Relaxed structures from a DFT study of the aqueous cleavage of the Hf-N bond of Hf(NH2)3-NHHf(NH2)3 (a cluster model of a nitrogen-rich nitride of Hf) by water; 3 further explicit waters, hydrolysis

They can include metastable forms and fragments. Learned potentials proposed many of the starting structures.

The reactants' complex (21 H, 2 Hf, 7 N and 4 O atoms, singlet), relaxed in B3LYP-D4 in a continuum of water:
34
pbc="F F F"
N 2.774 0.317 -0.707
Hf 1.092 -1.53 -0.424
N 2.989 -2.78 0.321
N 1.429 -0.688 1.75
N -0.283 0.153 -0.953
Hf -1.396 1.563 0.531
N -2.138 -0.64 1.238
N -3.26 1.196 -1.154
N -1.111 3.292 -0.667
O 1.59 -2.149 -2.313
O 0.048 1.768 1.74
O -0.256 -2.732 0.084
O -2.975 2.168 1.764
H 3.712 0.103 -0.357
H 2.89 0.568 -1.693
H 3.871 -2.261 0.273
H 3.118 -3.615 -0.257
H 2.405 -0.531 2.011
H 0.938 0.238 1.827
H 0.182 0.8 -1.596
H -2.094 -0.697 2.259
H -3.113 -0.83 0.992
H -3.8 0.338 -1.018
H -3.934 1.964 -1.11
H -1.684 3.584 -1.46
H -0.365 3.979 -0.559
H 2.903 -3.109 1.287
H 2.354 -1.803 -2.794
H -2.922 1.17 -2.119
H 2.481 1.173 -0.229
H 1.034 -1.299 2.469
H -1.013 -0.29 -1.522
H -3.895 2.007 1.516
H -1.575 -1.426 0.872

The products' complex (21 H, 2 Hf, 7 N and 4 O atoms, singlet), relaxed in B3LYP-D4 in a continuum of water:
34
pbc="F F F"
N 2.588 0.867 -1.703
Hf 0.128 0.558 -1.197
N 0.556 -1.513 -1.561
N 0.029 0.906 -3.597
N 0.258 2.957 -1.466
Hf -1.098 -1.684 2.406
N -2.886 -1.006 1.089
N 1.039 -1.627 3.391
N -1.02 0.432 2.891
O 0.779 0.792 0.719
O -1.934 -2.803 3.651
O -1.752 0.478 -1.05
O -0.361 -2.749 0.847
H 2.958 1.781 -1.427
H 2.858 0.733 -2.68
H 1.507 -1.847 -1.726
H -0.059 -2.089 -2.138
H -0.326 0.058 -4.047
H 0.928 1.108 -4.043
H 0.414 3.413 -0.563
H -3.575 -0.434 1.586
H -2.522 -0.436 0.286
H 1.453 -2.558 3.488
H 1.688 -1.074 2.822
H -1.812 1.055 2.725
H -0.613 3.348 -1.838
H -0.547 0.78 3.726
H 0.153 0.748 1.492
H 1.04 -1.206 4.325
H 3.12 0.176 -1.166
H -0.603 1.661 -3.874
H 1.006 3.282 -2.085
H 0.007 -2.311 0.031
H -3.4 -1.795 0.689

A reactant or product on its own (7 H, 1 Hf, 3 N and 1 O atoms, singlet), relaxed in B3LYP-D4 in a continuum of water:
12
pbc="F F F"
N -0.65 0.619 -1.91
Hf 0.215 -0.386 -0.308
N 2.109 0.295 0.222
N -1.231 -0.315 1.5
O 0.345 -2.177 -0.757
H -0.643 1.637 -2.012
H -1.045 0.22 -2.762
H 2.966 -0.251 0.318
H 2.356 1.284 0.295
H -0.865 -0.835 2.306
H -2.143 -0.73 1.278
H -1.415 0.639 1.828
